Relaxed surfaces of PaCuO3 (C2/m)

Miller indices refer to the conventional cell with roughly a = 10.2 Å, b = 9.1 Å, c = 7.3 Å, beta = 90.2°. A slab's termination, or an adsorbate's site, needn't be the most stable one. Unless it was free, the lattice is the bulk crystal's, which may come from another functional.

A (001) slab (8 Cu, 24 O and 8 Pa atoms), relaxed in r2SCAN:
40
Lattice="7.0255 0 0 -0.8266 6.9767 0 0 0 29.7003" pbc="T T F"
O 2.248 4.245 8.281
Cu 2.093 2.439 8.669
Cu 4.023 4.611 8.669
O 1.685 0.752 9.338
O 5.65 5.215 9.338
Pa 0.923 5.422 9.63
O 0.714 3.619 10.676
O 2.689 5.842 10.676
O 5.777 1.109 11.113
Pa 0.951 1.599 11.299
Pa 4.723 5.844 11.299
O -0.1 6.331 11.428
O 2.842 1.737 12.152
O 4.809 3.95 12.152
Pa 4.779 1.996 12.989
O -0.024 2.148 13.222
O 4.063 6.748 13.222
Cu 0.675 3.583 14.094
Cu 2.72 5.884 14.094
O 1.249 5.132 14.846
O 4.001 2.687 14.854
Cu 2.531 1.935 15.607
Cu 4.575 4.236 15.607
O 1.188 1.072 16.478
O 5.274 5.671 16.478
Pa 0.471 5.824 16.712
O 0.442 3.869 17.548
O 2.409 6.083 17.548
O 5.351 1.488 18.273
Pa 0.527 1.975 18.402
Pa 4.3 6.22 18.402
O -0.526 6.71 18.587
O 2.561 1.977 19.024
O 4.537 4.201 19.024
Pa 4.327 2.398 20.071
O 4.392 0.091 20.362
O 6.626 2.604 20.362
Cu 1.228 3.208 21.031
Cu 3.157 5.38 21.031
O 3.002 3.575 21.419
